Relaxed structures from a DFT study of Mn on Hf's site in HfZrO4 (Pc)

They can include metastable forms and reference structures, such as a clean host or a free molecule. Learned potentials proposed many of the starting structures, and made any amorphous part.

A periodic cell (Hf23MnO96Zr24, charge -1, net moment 4 μB), relaxed in HSE06:
144
Lattice="-5.2731 -10.1022 5.0861 -5.25 5.0511 -10.1482 5.2808 -5.0511 -10.1641" pbc="T T T"
Zr -0.123 -1.188 -17.792
O -1.396 -4.857 -16.492
O -1.382 0.184 -16.499
O -0.695 -2.185 -15.951
Hf -2.427 -6.233 -15.226
Hf 0.188 -3.874 -15.223
Hf -2.43 -1.163 -15.221
O -3.814 -5.237 -13.959
O -1.187 -4.878 -13.952
O -1.176 0.188 -13.962
O -3.799 -0.157 -13.94
O -4.538 -7.97 -13.421
O -1.917 -7.263 -13.427
O -4.547 -2.862 -13.424
O 0.696 -2.875 -13.41
O -1.918 -2.178 -13.424
Zr -2.773 -8.99 -12.761
Zr -5.393 -6.258 -12.695
Zr -0.149 -6.256 -12.686
Zr -2.776 -3.866 -12.687
Zr 2.477 -3.862 -12.696
Zr -0.147 -1.177 -12.694
Zr -2.769 1.241 -12.646
O -4.019 -10.296 -11.451
O -1.386 -9.903 -11.441
O -4.037 -5.234 -11.417
O 1.201 -5.229 -11.414
O -1.421 -4.87 -11.411
O 3.801 -4.877 -11.421
O -4.032 -0.123 -11.396
O -1.402 0.199 -11.408
O -3.337 -7.922 -10.889
O -5.97 -7.252 -10.893
O -0.706 -7.234 -10.862
O 1.91 -2.852 -10.882
O -3.348 -2.837 -10.89
O -5.964 -2.185 -10.871
O -0.717 -2.186 -10.882
O -3.315 2.284 -10.799
Hf -2.427 -11.284 -10.164
Hf -5.062 -8.922 -10.155
Hf 0.187 -8.928 -10.161
Hf -2.456 -6.246 -10.153
Hf 2.803 -6.228 -10.158
Hf -5.074 -3.876 -10.151
Hf 0.176 -3.87 -10.155
Hf -2.447 -1.165 -10.142
Hf -5.06 1.221 -10.117
O -3.821 -10.279 -8.905
O -1.191 -9.918 -8.897
O -3.824 -5.223 -8.886
O 1.444 -5.221 -8.885
O -6.452 -4.89 -8.923
O -1.189 -4.874 -8.884
O 4.081 -4.876 -8.901
O -3.825 -0.194 -8.875
O -6.452 0.186 -8.879
O -1.186 0.175 -8.883
O 0.712 -7.91 -8.355
O 3.343 -7.232 -8.356
O -1.94 -12.267 -8.328
O -4.566 -7.913 -8.333
O -7.184 -7.22 -8.348
O -1.926 -7.228 -8.34
O -4.551 -2.873 -8.345
O 0.713 -2.868 -8.348
O -7.183 -2.177 -8.329
O -1.919 -2.184 -8.348
O -4.57 2.145 -8.284
Zr -0.148 -11.291 -7.624
Zr -2.797 -8.912 -7.617
Zr 2.485 -8.914 -7.613
Zr -5.452 -6.198 -7.579
Zr -0.148 -6.232 -7.612
Zr -8.043 -3.897 -7.568
Zr -2.78 -3.872 -7.607
Zr 2.491 -3.866 -7.616
Zr -5.42 -1.19 -7.601
Zr -0.145 -1.185 -7.61
Zr -2.787 1.16 -7.569
O -9.425 -5.094 -6.452
O -6.575 -4.758 -6.405
O -4.051 -10.276 -6.347
O 1.216 -10.274 -6.346
O -1.419 -9.911 -6.345
O -4.009 -5.255 -6.335
O 1.23 -5.235 -6.334
O -1.395 -4.862 -6.334
O -4.044 -0.193 -6.317
O -1.396 0.174 -6.325
O -0.719 -12.3 -5.818
O -3.373 -7.9 -5.798
O 1.917 -7.899 -5.802
O -0.723 -7.248 -5.812
O -3.353 -2.867 -5.803
O 1.921 -2.858 -5.81
O -8.609 -2.837 -5.781
O -5.958 -2.157 -5.764
O -0.712 -2.195 -5.797
O -6.045 -7.201 -5.721
O -3.341 2.166 -5.73
Hf 0.182 -13.995 -5.104
Hf -2.449 -11.278 -5.087
Hf -5.093 -8.914 -5.065
Hf 0.181 -8.922 -5.079
Hf -2.447 -6.224 -5.074
Hf -5.107 -3.902 -5.095
Hf 0.193 -3.871 -5.063
Hf -2.457 -1.187 -5.063
Mn -7.619 -6.368 -4.893
O -9.065 -5.325 -3.898
O -6.495 -4.971 -3.86
O -3.827 -10.28 -3.825
O -1.187 -9.937 -3.822
O -3.832 -5.235 -3.809
O -1.189 -4.876 -3.807
O -3.838 -0.191 -3.793
O -1.2 0.189 -3.805
O -1.923 -12.287 -3.278
O -4.548 -7.931 -3.267
O -1.915 -7.232 -3.274
O 0.704 -2.859 -3.254
O -1.951 -2.189 -3.274
O -4.596 -2.903 -3.249
O -7.165 -7.271 -3.034
Zr -2.778 -8.92 -2.545
Zr -5.417 -6.256 -2.515
Zr -0.147 -6.22 -2.519
Zr -2.797 -3.875 -2.531
Zr -0.161 -1.163 -2.529
O -4.034 -10.286 -1.281
O -1.403 -9.923 -1.288
O -4.041 -5.237 -1.25
O -1.419 -4.867 -1.259
O -3.337 -7.911 -0.741
O -3.365 -2.852 -0.732
O -0.73 -2.18 -0.716
O -5.946 -7.211 -0.639
Hf -2.451 -11.268 -0.015
Hf -5.071 -8.924 0.019
Hf -2.455 -6.229 0.016
O -3.826 -10.28 1.232
O -3.832 -5.212 1.272
O -4.559 -7.893 1.786

A periodic cell (Hf23MnO96Zr24, charge -2, net moment 5 μB), relaxed in HSE06:
144
Lattice="-5.2731 -10.1022 5.0861 -5.25 5.0511 -10.1482 5.2808 -5.0511 -10.1641" pbc="T T T"
Zr -0.137 -1.18 -17.756
O -1.393 -4.872 -16.496
O -1.358 0.209 -16.485
O -0.705 -2.187 -15.958
Hf -2.438 -6.226 -15.229
Hf 0.196 -3.866 -15.234
Hf -2.465 -1.145 -15.233
O -3.807 -5.241 -13.952
O -1.178 -4.878 -13.974
O -1.177 0.176 -13.967
O -3.788 -0.236 -13.898
O -4.538 -7.925 -13.417
O -1.907 -7.238 -13.432
O -4.555 -2.882 -13.402
O 0.724 -2.864 -13.436
O -1.902 -2.196 -13.417
Zr -2.769 -8.917 -12.682
Zr -5.406 -6.242 -12.674
Zr -0.133 -6.235 -12.702
Zr -2.779 -3.856 -12.685
Zr 2.493 -3.874 -12.704
Zr -0.149 -1.184 -12.691
Zr -2.803 1.175 -12.687
O -4.019 -10.285 -11.408
O -1.392 -9.909 -11.411
O -4.034 -5.23 -11.407
O 1.234 -5.235 -11.433
O -1.398 -4.874 -11.431
O 3.857 -4.858 -11.413
O -4.038 -0.192 -11.385
O -1.398 0.182 -11.411
O -3.333 -7.906 -10.882
O -5.942 -7.227 -10.855
O -0.699 -7.244 -10.893
O -3.336 -2.863 -10.868
O 1.925 -2.853 -10.906
O -5.975 -2.189 -10.869
O -0.714 -2.196 -10.893
O -3.309 2.164 -10.794
Hf 0.192 -3.875 -10.166
Hf -2.436 -11.272 -10.146
Hf -5.073 -8.924 -10.143
Hf 0.205 -8.909 -10.142
Hf -2.433 -6.225 -10.146
Hf 2.819 -6.222 -10.145
Hf -5.08 -3.865 -10.146
Hf -2.442 -1.174 -10.146
Hf -5.071 1.183 -10.14
O -3.811 -10.271 -8.88
O -1.176 -9.93 -8.884
O -3.816 -5.234 -8.878
O 1.435 -5.212 -8.913
O -6.45 -4.861 -8.868
O -1.18 -4.87 -8.908
O 4.083 -4.883 -8.888
O -3.822 -0.181 -8.871
O -6.449 0.18 -8.873
O -1.187 0.17 -8.876
O -1.913 -7.255 -8.375
O 0.718 -2.85 -8.395
O -1.934 -2.192 -8.362
O -1.919 -12.284 -8.347
O -4.553 -7.92 -8.337
O 0.712 -7.915 -8.333
O -7.181 -7.238 -8.344
O 3.335 -7.226 -8.334
O -4.569 -2.868 -8.344
O -7.195 -2.177 -8.332
O -4.564 2.178 -8.316
Zr -0.149 -11.288 -7.608
Zr -2.775 -8.906 -7.599
Zr 2.477 -8.906 -7.6
Zr -5.423 -6.239 -7.604
Zr -0.138 -6.195 -7.569
Zr -8.049 -3.871 -7.6
Zr -2.777 -3.879 -7.597
Zr 2.449 -3.864 -7.575
Zr -5.411 -1.183 -7.604
Zr -0.164 -1.223 -7.563
Zr -2.782 1.186 -7.608
O 1.311 -5.32 -6.378
O -1.504 -4.976 -6.415
O -4.049 -10.289 -6.332
O 1.22 -10.294 -6.337
O -1.415 -9.932 -6.333
O -9.307 -5.237 -6.315
O -4.088 -5.225 -6.33
O -6.693 -4.872 -6.324
O -4.043 -0.179 -6.333
O -1.419 0.237 -6.329
O 1.95 -2.8 -5.877
O -0.71 -12.301 -5.804
O -3.355 -7.909 -5.804
O 1.937 -7.946 -5.766
O -0.713 -7.27 -5.792
O -5.98 -7.244 -5.783
O -8.615 -2.86 -5.785
O -3.365 -2.863 -5.792
O -5.989 -2.194 -5.798
O -0.766 -2.138 -5.844
O -3.348 2.203 -5.791
Hf 0.175 -13.983 -5.067
Hf -2.453 -11.289 -5.059
Hf -5.084 -8.937 -5.059
Hf 0.184 -8.926 -5.059
Hf -7.716 -6.235 -5.05
Hf -2.449 -6.217 -5.067
Hf -5.096 -3.875 -5.068
Hf -2.427 -1.189 -5.078
Mn 0.175 -3.806 -5.013
O -3.806 -10.261 -3.809
O -1.185 -9.935 -3.803
O -9.092 -5.231 -3.788
O -3.859 -5.242 -3.807
O -6.469 -4.87 -3.793
O -1.263 -4.889 -3.796
O -3.837 -0.172 -3.807
O -1.2 0.186 -3.808
O -1.908 -12.296 -3.28
O -4.567 -7.916 -3.257
O -1.922 -7.254 -3.268
O -4.558 -2.874 -3.265
O -7.193 -7.22 -3.232
O -1.94 -2.163 -3.248
O 0.728 -2.859 -3.089
Zr -0.156 -6.192 -2.572
Zr -2.769 -3.884 -2.557
Zr -2.787 -8.917 -2.524
Zr -5.414 -6.229 -2.519
Zr -0.159 -1.197 -2.519
O -4.06 -10.254 -1.257
O -1.422 -9.922 -1.257
O -4.036 -5.225 -1.255
O -1.404 -4.854 -1.252
O -3.358 -7.895 -0.712
O -5.976 -7.223 -0.698
O -3.344 -2.856 -0.707
O -0.716 -2.172 -0.677
Hf -2.469 -11.294 0.003
Hf -5.098 -8.923 0.012
Hf -2.447 -6.222 0.006
O -3.838 -10.28 1.274
O -3.829 -5.225 1.28
O -4.571 -7.922 1.824
